Relaxed structures from a DFT study of these cases:
- a 2-atom Ag cluster on bare Ge(100), with buckled dimers (p(2×2))
- a single Ag adatom on bare Ge(100), with buckled dimers (p(2×2))
- a 3-atom Ag cluster on bare Ge(100), with buckled dimers (p(2×2))
- a 4-atom Ag cluster on bare Ge(100), with buckled dimers (p(2×2))
- a 5-atom Ag cluster on bare Ge(100), with buckled dimers (p(2×2))
- a 6-atom Ag cluster on bare Ge(100), with buckled dimers (p(2×2))

They can include metastable forms and reference structures, such as a clean host or a free molecule. Learned potentials proposed many of the starting structures, and made any amorphous part.

A slab (Ag4Ge56H16), relaxed in PBEsol with the first 32 atoms held:
76
Lattice="11.3135 0 0 0 11.3135 0 0 0 28.2" pbc="T T F"
H 3.683 0.842 2.007
H 9.322 0.855 2
H 4.815 1.974 2.007
H 10.459 1.992 2
H 0.855 3.665 2
H 6.499 3.683 2.007
H 1.992 4.802 2
H 7.63 4.815 2.007
H 3.665 6.512 2
H 9.34 6.499 2.007
H 4.802 7.648 2
H 10.472 7.63 2.007
H 0.842 9.34 2.007
H 6.512 9.322 2
H 1.974 10.472 2.007
H 7.648 10.459 2
Ge 2.828 0 2.938
Ge 8.485 0 2.938
Ge 0 2.828 2.938
Ge 5.657 2.828 2.938
Ge 2.828 5.657 2.938
Ge 8.485 5.657 2.938
Ge 0 8.485 2.938
Ge 5.657 8.485 2.938
Ge 1.414 1.414 4.352
Ge 7.071 1.414 4.352
Ge 4.243 4.242 4.352
Ge 9.899 4.242 4.352
Ge 1.414 7.071 4.352
Ge 7.071 7.071 4.352
Ge 4.243 9.899 4.352
Ge 9.899 9.899 4.352
Ge 11.302 0.007 5.789
Ge 8.55 2.76 5.76
Ge 2.805 2.853 5.769
Ge 0.018 5.642 5.755
Ge 5.634 5.676 5.754
Ge 2.815 8.494 5.768
Ge 8.466 8.514 5.769
Ge 5.671 11.298 5.756
Ge 7.084 4.203 7.035
Ge 4.199 1.371 7.108
Ge 9.932 7.101 7.105
Ge 1.354 4.207 7.25
Ge 4.225 7.097 7.215
Ge 1.397 9.89 7.189
Ge 7.118 9.974 7.249
Ge 9.93 1.394 7.316
Ge 5.69 2.77 8.412
Ge 8.518 5.608 8.38
Ge 2.753 0.067 8.586
Ge 2.755 5.691 8.648
Ge 11.232 8.522 8.616
Ge 5.631 8.579 8.633
Ge 0.027 2.799 8.808
Ge 8.53 11.299 8.818
Ge 7.266 7.119 9.843
Ge 4.197 4.053 9.871
Ge 7.162 1.642 10.1
Ge 9.741 4.254 10.052
Ge 1.458 7.248 10.149
Ge 4.127 9.973 10.104
Ge 1.427 1.308 10.271
Ge 10.006 9.884 10.287
Ag 4.434 6.962 10.571
Ge 4.986 0.842 10.885
Ge 6.346 4.974 10.871
Ge 10.575 6.41 10.876
Ge 3.244 2.522 11.631
Ge 8.789 8.052 11.619
Ge 8.104 3.315 11.745
Ge 2.371 9.042 11.68
Ge 0.42 10.905 11.855
Ag 4.408 4.833 12.617
Ag 6.513 6.904 12.638
Ag 3.817 7.521 13.122

A slab (Ag4Ge56H16), relaxed in rev-vdW-DF2 with the first 32 atoms held:
76
Lattice="11.3135 0 0 0 11.3135 0 0 0 28.2" pbc="T T F"
H 3.683 0.842 2.007
H 9.322 0.855 2
H 4.815 1.974 2.007
H 10.459 1.992 2
H 0.855 3.665 2
H 6.499 3.683 2.007
H 1.992 4.802 2
H 7.63 4.815 2.007
H 3.665 6.512 2
H 9.34 6.499 2.007
H 4.802 7.648 2
H 10.472 7.63 2.007
H 0.842 9.34 2.007
H 6.512 9.322 2
H 1.974 10.472 2.007
H 7.648 10.459 2
Ge 2.828 0 2.938
Ge 8.485 0 2.938
Ge 0 2.828 2.938
Ge 5.657 2.828 2.938
Ge 2.828 5.657 2.938
Ge 8.485 5.657 2.938
Ge 0 8.485 2.938
Ge 5.657 8.485 2.938
Ge 1.414 1.414 4.352
Ge 7.071 1.414 4.352
Ge 4.243 4.242 4.352
Ge 9.899 4.242 4.352
Ge 1.414 7.071 4.352
Ge 7.071 7.071 4.352
Ge 4.243 9.899 4.352
Ge 9.899 9.899 4.352
Ge 11.305 0.008 5.818
Ge 2.805 2.85 5.8
Ge 8.55 2.763 5.79
Ge 0.015 5.646 5.785
Ge 5.636 5.677 5.784
Ge 2.821 8.492 5.799
Ge 8.464 8.509 5.8
Ge 5.667 11.299 5.786
Ge 7.096 4.217 7.099
Ge 4.205 1.376 7.173
Ge 9.937 7.107 7.173
Ge 1.412 9.901 7.245
Ge 1.355 4.212 7.302
Ge 4.223 7.09 7.275
Ge 7.102 9.959 7.302
Ge 9.925 1.389 7.368
Ge 5.698 2.786 8.493
Ge 8.527 5.615 8.493
Ge 2.766 0.073 8.69
Ge 2.758 5.687 8.733
Ge 11.239 8.547 8.69
Ge 5.627 8.556 8.731
Ge 0.025 2.8 8.881
Ge 8.514 11.289 8.882
Ge 4.203 4.059 9.992
Ge 7.255 7.111 9.991
Ge 7.122 1.601 10.194
Ge 9.713 4.192 10.193
Ge 1.398 7.212 10.242
Ge 4.102 9.916 10.241
Ge 1.409 1.317 10.386
Ge 9.996 9.903 10.386
Ag 4.374 6.948 10.831
Ge 4.958 0.784 11.054
Ge 6.329 4.985 11.061
Ge 10.53 6.355 11.054
Ge 3.228 2.546 11.78
Ge 8.767 8.085 11.78
Ge 2.297 9.016 11.816
Ge 8.084 3.231 11.907
Ge 0.358 10.955 12.008
Ag 4.401 4.825 12.915
Ag 6.489 6.911 12.918
Ag 3.741 7.571 13.399

A slab (Ag5Ge56H16, net moment 1 μB), relaxed in r2SCAN+rVV10 with the first 32 atoms held:
77
Lattice="11.3135 0 0 0 11.3135 0 0 0 28.2" pbc="T T F"
H 3.683 0.842 2.007
H 9.322 0.855 2
H 4.815 1.974 2.007
H 10.459 1.992 2
H 0.855 3.665 2
H 6.499 3.683 2.007
H 1.992 4.802 2
H 7.63 4.815 2.007
H 3.665 6.512 2
H 9.34 6.499 2.007
H 4.802 7.648 2
H 10.472 7.63 2.007
H 0.842 9.34 2.007
H 6.512 9.322 2
H 1.974 10.472 2.007
H 7.648 10.459 2
Ge 2.828 0 2.938
Ge 8.485 0 2.938
Ge 0 2.828 2.938
Ge 5.657 2.828 2.938
Ge 2.828 5.657 2.938
Ge 8.485 5.657 2.938
Ge 0 8.485 2.938
Ge 5.657 8.485 2.938
Ge 1.414 1.414 4.352
Ge 7.071 1.414 4.352
Ge 4.243 4.242 4.352
Ge 9.899 4.242 4.352
Ge 1.414 7.071 4.352
Ge 7.071 7.071 4.352
Ge 4.243 9.899 4.352
Ge 9.899 9.899 4.352
Ge 11.288 0.033 5.763
Ge 2.809 2.845 5.756
Ge 8.521 2.798 5.758
Ge 0.021 5.628 5.752
Ge 5.636 5.679 5.764
Ge 2.84 8.476 5.766
Ge 8.456 8.507 5.755
Ge 5.688 11.281 5.752
Ge 4.238 1.387 7.074
Ge 7.09 4.234 7.079
Ge 9.895 7.063 7.073
Ge 1.401 9.925 7.103
Ge 1.4 4.223 7.244
Ge 9.896 1.415 7.282
Ge 4.236 7.079 7.25
Ge 7.094 9.918 7.26
Ge 5.676 2.801 8.417
Ge 11.255 8.528 8.431
Ge 2.821 0.015 8.486
Ge 8.474 5.662 8.466
Ge 2.792 5.651 8.672
Ge 5.661 8.515 8.685
Ge 8.508 0.003 8.774
Ge 0.011 2.812 8.759
Ge 4.297 4.126 9.898
Ge 1.261 7.145 9.906
Ge 7.204 7.084 9.982
Ge 4.238 10.051 10.005
Ge 1.532 1.352 10.119
Ge 6.894 1.406 10.084
Ge 9.9 4.396 10.099
Ge 9.951 9.765 10.102
Ge 7.753 3.551 10.932
Ge 5.989 5.349 11.27
Ge 2.452 8.865 11.254
Ge 0.612 10.688 11.327
Ge 3.321 2.449 11.488
Ge 10.882 6.206 11.528
Ge 5.243 0.342 11.633
Ge 8.781 8.135 11.579
Ag 1.299 4.16 12.216
Ag 4.544 7.468 12.275
Ag 6.792 9.648 12.391
Ag 3.919 4.766 12.783
Ag 1.9 6.785 12.786

A slab (Ag5Ge56H16, net moment 1 μB), relaxed in r2SCAN+rVV10 with the first 32 atoms held:
77
Lattice="11.3135 0 0 0 11.3135 0 0 0 28.2" pbc="T T F"
H 3.683 0.842 2.007
H 9.322 0.855 2
H 4.815 1.974 2.007
H 10.459 1.992 2
H 0.855 3.665 2
H 6.499 3.683 2.007
H 1.992 4.802 2
H 7.63 4.815 2.007
H 3.665 6.512 2
H 9.34 6.499 2.007
H 4.802 7.648 2
H 10.472 7.63 2.007
H 0.842 9.34 2.007
H 6.512 9.322 2
H 1.974 10.472 2.007
H 7.648 10.459 2
Ge 2.828 0 2.938
Ge 8.485 0 2.938
Ge 0 2.828 2.938
Ge 5.657 2.828 2.938
Ge 2.828 5.657 2.938
Ge 8.485 5.657 2.938
Ge 0 8.485 2.938
Ge 5.657 8.485 2.938
Ge 1.414 1.414 4.352
Ge 7.071 1.414 4.352
Ge 4.243 4.242 4.352
Ge 9.899 4.242 4.352
Ge 1.414 7.071 4.352
Ge 7.071 7.071 4.352
Ge 4.243 9.899 4.352
Ge 9.899 9.899 4.352
Ge 11.287 0.031 5.762
Ge 2.816 2.828 5.755
Ge 8.511 2.808 5.757
Ge 0.016 5.634 5.758
Ge 5.641 5.675 5.759
Ge 2.834 8.482 5.761
Ge 8.454 8.514 5.758
Ge 5.689 11.284 5.766
Ge 4.229 1.373 7.101
Ge 7.066 4.225 7.095
Ge 9.883 7.074 7.083
Ge 1.412 9.936 7.111
Ge 1.398 4.207 7.227
Ge 4.275 7.115 7.223
Ge 9.869 1.394 7.263
Ge 7.104 9.918 7.28
Ge 5.705 2.738 8.441
Ge 11.278 8.508 8.448
Ge 8.5 5.631 8.463
Ge 2.861 11.279 8.532
Ge 2.835 5.67 8.603
Ge 11.309 2.765 8.735
Ge 5.642 8.556 8.718
Ge 8.491 0.019 8.805
Ge 4.41 4.211 9.876
Ge 1.338 7.157 9.917
Ge 7.127 7.025 9.988
Ge 1.453 1.204 10.122
Ge 6.878 1.402 10.144
Ge 9.789 4.283 10.065
Ge 4.215 9.997 10.143
Ge 10.188 10.018 10.146
Ag 1.528 4.165 10.677
Ge 9.235 7.902 10.876
Ge 3.488 2.268 11.24
Ge 7.866 3.362 11.333
Ge 6.102 5.263 11.391
Ge 10.881 6.087 11.42
Ge 2.406 8.805 11.414
Ge 5.253 0.348 11.761
Ge 0.612 10.807 11.831
Ag 4.243 7.169 12.203
Ag 1.75 6.077 12.8
Ag 4.109 4.51 12.852
Ag 1.884 3.074 13.177

A slab (Ag5Ge56H16, net moment 1 μB), relaxed in r2SCAN+rVV10 with the first 32 atoms held:
77
Lattice="11.3135 0 0 0 11.3135 0 0 0 28.2" pbc="T T F"
H 3.683 0.842 2.007
H 9.322 0.855 2
H 4.815 1.974 2.007
H 10.459 1.992 2
H 0.855 3.665 2
H 6.499 3.683 2.007
H 1.992 4.802 2
H 7.63 4.815 2.007
H 3.665 6.512 2
H 9.34 6.499 2.007
H 4.802 7.648 2
H 10.472 7.63 2.007
H 0.842 9.34 2.007
H 6.512 9.322 2
H 1.974 10.472 2.007
H 7.648 10.459 2
Ge 2.828 0 2.938
Ge 8.485 0 2.938
Ge 0 2.828 2.938
Ge 5.657 2.828 2.938
Ge 2.828 5.657 2.938
Ge 8.485 5.657 2.938
Ge 0 8.485 2.938
Ge 5.657 8.485 2.938
Ge 1.414 1.414 4.352
Ge 7.071 1.414 4.352
Ge 4.243 4.242 4.352
Ge 9.899 4.242 4.352
Ge 1.414 7.071 4.352
Ge 7.071 7.071 4.352
Ge 4.243 9.899 4.352
Ge 9.899 9.899 4.352
Ge 8.514 2.81 5.749
Ge 11.292 0.021 5.768
Ge 2.813 2.832 5.755
Ge 0.015 5.633 5.754
Ge 5.644 5.677 5.762
Ge 2.832 8.479 5.758
Ge 8.452 8.519 5.759
Ge 5.684 11.288 5.764
Ge 4.237 1.389 7.1
Ge 7.084 4.233 7.094
Ge 9.884 7.072 7.076
Ge 1.419 9.924 7.125
Ge 9.854 1.383 7.249
Ge 1.389 4.204 7.226
Ge 4.259 7.107 7.221
Ge 7.094 9.922 7.275
Ge 5.729 2.747 8.436
Ge 8.508 5.65 8.476
Ge 11.278 8.483 8.458
Ge 2.862 11.296 8.526
Ge 2.846 5.64 8.608
Ge 11.296 2.746 8.714
Ge 5.64 8.545 8.703
Ge 8.474 0.025 8.799
Ge 4.406 4.182 9.866
Ge 1.389 7.153 9.917
Ge 7.054 6.978 10
Ge 1.449 1.195 10.118
Ge 9.789 4.274 10.073
Ge 10.147 9.996 10.116
Ge 4.28 10.06 10.118
Ge 6.894 1.431 10.157
Ag 1.466 3.969 10.688
Ge 9.138 7.914 10.852
Ge 3.455 2.295 11.25
Ge 2.428 8.919 11.319
Ge 7.848 3.402 11.375
Ge 10.899 6.148 11.38
Ge 5.989 5.255 11.462
Ge 5.252 0.406 11.781
Ge 0.564 10.804 11.796
Ag 4.338 7.166 12.173
Ag 3.412 4.566 12.662
Ag 1.74 7.042 12.945
Ag 0.692 4.604 13.219

A slab (Ag5Ge56H16), relaxed in PBEsol with the first 32 atoms held:
77
Lattice="11.3135 0 0 0 11.3135 0 0 0 28.2" pbc="T T F"
H 3.683 0.842 2.007
H 9.322 0.855 2
H 4.815 1.974 2.007
H 10.459 1.992 2
H 0.855 3.665 2
H 6.499 3.683 2.007
H 1.992 4.802 2
H 7.63 4.815 2.007
H 3.665 6.512 2
H 9.34 6.499 2.007
H 4.802 7.648 2
H 10.472 7.63 2.007
H 0.842 9.34 2.007
H 6.512 9.322 2
H 1.974 10.472 2.007
H 7.648 10.459 2
Ge 2.828 0 2.938
Ge 8.485 0 2.938
Ge 0 2.828 2.938
Ge 5.657 2.828 2.938
Ge 2.828 5.657 2.938
Ge 8.485 5.657 2.938
Ge 0 8.485 2.938
Ge 5.657 8.485 2.938
Ge 1.414 1.414 4.352
Ge 7.071 1.414 4.352
Ge 4.243 4.242 4.352
Ge 9.899 4.242 4.352
Ge 1.414 7.071 4.352
Ge 7.071 7.071 4.352
Ge 4.243 9.899 4.352
Ge 9.899 9.899 4.352
Ge 11.292 0.026 5.767
Ge 2.804 2.848 5.756
Ge 8.515 2.804 5.766
Ge 0.017 5.635 5.758
Ge 5.648 5.669 5.766
Ge 2.84 8.476 5.767
Ge 8.453 8.51 5.76
Ge 5.682 11.283 5.757
Ge 4.233 1.398 7.084
Ge 7.097 4.237 7.122
Ge 9.884 7.063 7.092
Ge 1.408 9.923 7.129
Ge 1.395 4.226 7.244
Ge 4.241 7.071 7.228
Ge 9.895 1.409 7.271
Ge 7.089 9.919 7.263
Ge 2.841 0.005 8.528
Ge 5.675 2.79 8.461
Ge 8.486 5.666 8.535
Ge 11.27 8.51 8.475
Ge 11.303 2.817 8.747
Ge 2.813 5.644 8.654
Ge 5.662 8.493 8.669
Ge 8.498 0.019 8.766
Ge 4.234 4.086 9.929
Ge 1.258 7.065 9.934
Ge 7.213 7.138 10.035
Ge 4.313 10.053 10.032
Ge 6.891 1.381 10.125
Ge 1.568 1.453 10.149
Ge 9.845 9.72 10.132
Ge 9.953 4.4 10.163
Ge 7.763 3.554 10.928
Ge 0.711 10.583 10.919
Ge 5.976 5.34 11.217
Ge 2.512 8.815 11.207
Ge 3.34 2.453 11.644
Ge 5.273 0.31 11.729
Ge 10.932 6.179 11.656
Ge 8.771 8.102 11.735
Ag 1.347 4.182 12.138
Ag 4.647 7.484 12.285
Ag 6.692 9.537 12.344
Ag 1.987 6.789 12.747
Ag 3.95 4.821 12.754

A slab (Ag5Ge56H16), relaxed in rev-vdW-DF2 with the first 32 atoms held:
77
Lattice="11.3135 0 0 0 11.3135 0 0 0 28.2" pbc="T T F"
H 3.683 0.842 2.007
H 9.322 0.855 2
H 4.815 1.974 2.007
H 10.459 1.992 2
H 0.855 3.665 2
H 6.499 3.683 2.007
H 1.992 4.802 2
H 7.63 4.815 2.007
H 3.665 6.512 2
H 9.34 6.499 2.007
H 4.802 7.648 2
H 10.472 7.63 2.007
H 0.842 9.34 2.007
H 6.512 9.322 2
H 1.974 10.472 2.007
H 7.648 10.459 2
Ge 2.828 0 2.938
Ge 8.485 0 2.938
Ge 0 2.828 2.938
Ge 5.657 2.828 2.938
Ge 2.828 5.657 2.938
Ge 8.485 5.657 2.938
Ge 0 8.485 2.938
Ge 5.657 8.485 2.938
Ge 1.414 1.414 4.352
Ge 7.071 1.414 4.352
Ge 4.243 4.242 4.352
Ge 9.899 4.242 4.352
Ge 1.414 7.071 4.352
Ge 7.071 7.071 4.352
Ge 4.243 9.899 4.352
Ge 9.899 9.899 4.352
Ge 11.296 0.023 5.797
Ge 2.804 2.85 5.786
Ge 8.51 2.809 5.797
Ge 0.017 5.636 5.786
Ge 5.648 5.67 5.8
Ge 2.841 8.476 5.8
Ge 8.453 8.511 5.788
Ge 5.679 11.286 5.787
Ge 4.23 1.4 7.146
Ge 9.883 7.062 7.148
Ge 7.091 4.235 7.192
Ge 1.408 9.919 7.194
Ge 9.897 1.412 7.317
Ge 1.4 4.233 7.297
Ge 4.242 7.072 7.291
Ge 7.087 9.92 7.315
Ge 2.836 0.01 8.623
Ge 5.666 2.789 8.562
Ge 8.489 5.669 8.622
Ge 11.27 8.499 8.563
Ge 2.816 5.646 8.748
Ge 8.5 0.022 8.836
Ge 11.304 2.823 8.819
Ge 5.663 8.496 8.759
Ge 4.236 4.097 10.063
Ge 1.26 7.062 10.061
Ge 7.23 7.153 10.149
Ge 4.319 10.063 10.148
Ge 6.898 1.367 10.237
Ge 9.845 9.733 10.234
Ge 1.574 1.494 10.265
Ge 9.964 4.399 10.266
Ge 7.788 3.532 11.083
Ge 0.692 10.634 11.074
Ge 2.5 8.83 11.344
Ge 5.987 5.349 11.359
Ge 3.342 2.482 11.813
Ge 10.95 6.17 11.807
Ge 5.279 0.311 11.883
Ge 8.792 8.113 11.882
Ag 1.383 4.219 12.439
Ag 4.691 7.565 12.499
Ag 6.769 9.603 12.62
Ag 4.025 4.876 13.038
Ag 2.009 6.871 13.031

A slab (Ag5Ge56H16, net moment 1 μB), relaxed in PBEsol with the first 32 atoms held:
77
Lattice="11.3135 0 0 0 11.3135 0 0 0 28.2" pbc="T T F"
H 3.683 0.842 2.007
H 9.322 0.855 2
H 4.815 1.974 2.007
H 10.459 1.992 2
H 0.855 3.665 2
H 6.499 3.683 2.007
H 1.992 4.802 2
H 7.63 4.815 2.007
H 3.665 6.512 2
H 9.34 6.499 2.007
H 4.802 7.648 2
H 10.472 7.63 2.007
H 0.842 9.34 2.007
H 6.512 9.322 2
H 1.974 10.472 2.007
H 7.648 10.459 2
Ge 2.828 0 2.938
Ge 8.485 0 2.938
Ge 0 2.828 2.938
Ge 5.657 2.828 2.938
Ge 2.828 5.657 2.938
Ge 8.485 5.657 2.938
Ge 0 8.485 2.938
Ge 5.657 8.485 2.938
Ge 1.414 1.414 4.352
Ge 7.071 1.414 4.352
Ge 4.243 4.242 4.352
Ge 9.899 4.242 4.352
Ge 1.414 7.071 4.352
Ge 7.071 7.071 4.352
Ge 4.243 9.899 4.352
Ge 9.899 9.899 4.352
Ge 11.287 0.029 5.77
Ge 2.818 2.823 5.761
Ge 8.508 2.81 5.763
Ge 0.016 5.634 5.762
Ge 5.647 5.67 5.764
Ge 2.828 8.491 5.766
Ge 8.452 8.515 5.763
Ge 5.69 11.286 5.772
Ge 4.22 1.359 7.122
Ge 7.063 4.217 7.121
Ge 9.873 7.062 7.094
Ge 1.408 9.937 7.14
Ge 1.397 4.202 7.231
Ge 4.294 7.136 7.213
Ge 9.863 1.392 7.268
Ge 7.111 9.928 7.287
Ge 5.697 2.727 8.473
Ge 8.493 5.628 8.492
Ge 11.257 8.5 8.474
Ge 2.851 5.685 8.577
Ge 2.855 11.28 8.58
Ge 5.645 8.575 8.728
Ge 8.489 0.027 8.832
Ge 11.302 2.759 8.754
Ge 4.421 4.252 9.89
Ge 1.342 7.131 9.921
Ge 7.154 7.068 9.997
Ge 9.764 4.247 10.092
Ge 1.45 1.228 10.171
Ge 6.854 1.382 10.189
Ge 4.222 9.988 10.19
Ge 10.23 10.065 10.171
Ag 1.549 4.213 10.54
Ge 9.295 7.915 10.861
Ge 3.479 2.333 11.303
Ge 7.836 3.362 11.389
Ge 6.121 5.308 11.409
Ge 10.876 6.038 11.46
Ge 2.397 8.772 11.453
Ge 5.211 0.369 11.814
Ge 0.648 10.798 11.883
Ag 4.299 7.186 12.151
Ag 1.798 6.151 12.697
Ag 4.126 4.551 12.821
Ag 1.815 3.284 13.106

A slab (Ag5Ge56H16), relaxed in rev-vdW-DF2 with the first 32 atoms held:
77
Lattice="11.3135 0 0 0 11.3135 0 0 0 28.2" pbc="T T F"
H 3.683 0.842 2.007
H 9.322 0.855 2
H 4.815 1.974 2.007
H 10.459 1.992 2
H 0.855 3.665 2
H 6.499 3.683 2.007
H 1.992 4.802 2
H 7.63 4.815 2.007
H 3.665 6.512 2
H 9.34 6.499 2.007
H 4.802 7.648 2
H 10.472 7.63 2.007
H 0.842 9.34 2.007
H 6.512 9.322 2
H 1.974 10.472 2.007
H 7.648 10.459 2
Ge 2.828 0 2.938
Ge 8.485 0 2.938
Ge 0 2.828 2.938
Ge 5.657 2.828 2.938
Ge 2.828 5.657 2.938
Ge 8.485 5.657 2.938
Ge 0 8.485 2.938
Ge 5.657 8.485 2.938
Ge 1.414 1.414 4.352
Ge 7.071 1.414 4.352
Ge 4.243 4.242 4.352
Ge 9.899 4.242 4.352
Ge 1.414 7.071 4.352
Ge 7.071 7.071 4.352
Ge 4.243 9.899 4.352
Ge 9.899 9.899 4.352
Ge 11.291 0.027 5.798
Ge 2.815 2.828 5.794
Ge 8.506 2.811 5.796
Ge 0.013 5.637 5.804
Ge 5.644 5.675 5.794
Ge 2.835 8.481 5.795
Ge 8.459 8.507 5.801
Ge 5.688 11.284 5.807
Ge 4.227 1.373 7.178
Ge 7.066 4.234 7.174
Ge 9.87 7.056 7.182
Ge 1.413 9.924 7.183
Ge 9.864 1.385 7.319
Ge 1.394 4.202 7.299
Ge 4.274 7.115 7.285
Ge 7.111 9.918 7.346
Ge 5.709 2.735 8.552
Ge 8.511 5.6 8.618
Ge 11.273 8.506 8.569
Ge 2.87 11.262 8.64
Ge 2.834 5.673 8.722
Ge 5.649 8.547 8.833
Ge 8.474 0.034 8.93
Ge 11.284 2.771 8.858
Ge 4.436 4.247 10.023
Ge 1.363 7.174 10.073
Ge 1.424 1.179 10.239
Ge 7.111 6.999 10.166
Ge 6.964 1.516 10.299
Ge 9.661 4.133 10.261
Ge 4.267 10.028 10.291
Ge 10.217 10.063 10.284
Ag 1.464 4.174 10.81
Ge 9.268 7.89 11.036
Ge 3.492 2.272 11.374
Ge 6.164 5.184 11.635
Ge 10.866 6.03 11.662
Ge 2.424 8.799 11.693
Ge 5.301 0.404 11.983
Ge 7.998 3.235 12.023
Ge 0.613 10.835 12.06
Ag 4.331 7.129 12.349
Ag 1.779 6.105 12.992
Ag 4.121 4.481 13.092
Ag 1.861 3.039 13.33

A slab (Ag6Ge56H16), relaxed in r2SCAN+rVV10 with the first 32 atoms held:
78
Lattice="11.3135 0 0 0 11.3135 0 0 0 28.2" pbc="T T F"
H 3.683 0.842 2.007
H 9.322 0.855 2
H 4.815 1.974 2.007
H 10.459 1.992 2
H 0.855 3.665 2
H 6.499 3.683 2.007
H 1.992 4.802 2
H 7.63 4.815 2.007
H 3.665 6.512 2
H 9.34 6.499 2.007
H 4.802 7.648 2
H 10.472 7.63 2.007
H 0.842 9.34 2.007
H 6.512 9.322 2
H 1.974 10.472 2.007
H 7.648 10.459 2
Ge 2.828 0 2.938
Ge 8.485 0 2.938
Ge 0 2.828 2.938
Ge 5.657 2.828 2.938
Ge 2.828 5.657 2.938
Ge 8.485 5.657 2.938
Ge 0 8.485 2.938
Ge 5.657 8.485 2.938
Ge 1.414 1.414 4.352
Ge 7.071 1.414 4.352
Ge 4.243 4.242 4.352
Ge 9.899 4.242 4.352
Ge 1.414 7.071 4.352
Ge 7.071 7.071 4.352
Ge 4.243 9.899 4.352
Ge 9.899 9.899 4.352
Ge 2.797 2.857 5.749
Ge 8.509 2.804 5.772
Ge 0.003 5.64 5.755
Ge 5.628 5.693 5.764
Ge 2.87 8.452 5.78
Ge 8.449 8.521 5.754
Ge 0.003 11.302 5.781
Ge 5.669 11.308 5.764
Ge 4.204 1.413 7.087
Ge 7.059 4.256 7.082
Ge 9.884 7.089 7.075
Ge 1.439 9.858 7.145
Ge 9.902 1.381 7.249
Ge 1.416 4.263 7.227
Ge 7.05 9.901 7.249
Ge 4.279 7.088 7.307
Ge 5.643 2.838 8.441
Ge 8.454 5.685 8.464
Ge 0.048 8.37 8.494
Ge 2.917 11.238 8.509
Ge 0.025 2.809 8.653
Ge 2.808 5.676 8.718
Ge 8.482 11.273 8.711
Ge 5.674 8.548 8.812
Ge 9.87 4.328 9.9
Ge 1.607 1.427 9.95
Ge 6.886 1.389 9.959
Ge 4.201 4.113 10.026
Ge 9.887 9.654 9.975
Ge 1.412 7.133 10.132
Ge 7.302 7.171 10.134
Ge 4.172 9.98 10.202
Ge 6.304 5.058 10.81
Ge 0.665 10.598 10.946
Ge 7.994 3.278 11.197
Ge 10.91 5.971 11.423
Ge 5.205 0.504 11.614
Ge 3.254 2.387 11.563
Ge 2.395 8.903 11.625
Ge 9.09 7.959 11.748
Ag 1.369 4.103 12.307
Ag 0.422 1.442 12.372
Ag 9.747 10.501 12.548
Ag 7.468 1.186 12.744
Ag 9.984 3.741 12.781
Ag 9.743 1.364 14.155

A slab (Ag6Ge56H16), relaxed in r2SCAN+rVV10 with the first 32 atoms held:
78
Lattice="11.3135 0 0 0 11.3135 0 0 0 28.2" pbc="T T F"
H 3.683 0.842 2.007
H 9.322 0.855 2
H 4.815 1.974 2.007
H 10.459 1.992 2
H 0.855 3.665 2
H 6.499 3.683 2.007
H 1.992 4.802 2
H 7.63 4.815 2.007
H 3.665 6.512 2
H 9.34 6.499 2.007
H 4.802 7.648 2
H 10.472 7.63 2.007
H 0.842 9.34 2.007
H 6.512 9.322 2
H 1.974 10.472 2.007
H 7.648 10.459 2
Ge 2.828 0 2.938
Ge 8.485 0 2.938
Ge 0 2.828 2.938
Ge 5.657 2.828 2.938
Ge 2.828 5.657 2.938
Ge 8.485 5.657 2.938
Ge 0 8.485 2.938
Ge 5.657 8.485 2.938
Ge 1.414 1.414 4.352
Ge 7.071 1.414 4.352
Ge 4.243 4.242 4.352
Ge 9.899 4.242 4.352
Ge 1.414 7.071 4.352
Ge 7.071 7.071 4.352
Ge 4.243 9.899 4.352
Ge 9.899 9.899 4.352
Ge 2.791 2.862 5.742
Ge 8.514 2.791 5.768
Ge 5.63 5.695 5.763
Ge 11.312 5.653 5.765
Ge 2.864 8.453 5.786
Ge 8.451 8.518 5.759
Ge 0.007 11.3 5.779
Ge 5.674 11.306 5.759
Ge 4.202 1.413 7.063
Ge 7.067 4.25 7.067
Ge 9.897 7.117 7.102
Ge 9.902 1.363 7.249
Ge 1.42 4.268 7.224
Ge 1.435 9.866 7.157
Ge 4.281 7.09 7.305
Ge 7.038 9.886 7.254
Ge 5.623 2.844 8.407
Ge 8.477 5.653 8.447
Ge 2.96 11.223 8.499
Ge 0.038 2.789 8.635
Ge 0.031 8.432 8.551
Ge 2.798 5.699 8.716
Ge 8.483 11.247 8.726
Ge 5.674 8.531 8.826
Ge 1.638 1.408 9.914
Ge 6.868 1.406 9.921
Ge 9.943 4.346 9.889
Ge 4.196 4.122 10.013
Ge 1.403 7.151 10.149
Ge 7.344 7.155 10.099
Ge 9.839 9.62 10.133
Ge 4.189 9.989 10.235
Ge 6.292 5.083 10.793
Ge 0.696 10.638 10.985
Ge 7.993 3.298 11.117
Ag 9.802 0.766 11.401
Ge 3.308 2.38 11.544
Ge 10.927 5.956 11.465
Ge 5.258 0.54 11.641
Ge 2.418 8.894 11.684
Ge 9.055 7.879 11.836
Ag 1.452 4.253 12.274
Ag 0.958 1.558 12.591
Ag 10.095 3.496 12.654
Ag 7.411 1.467 12.881
Ag 9.991 1.162 14.055
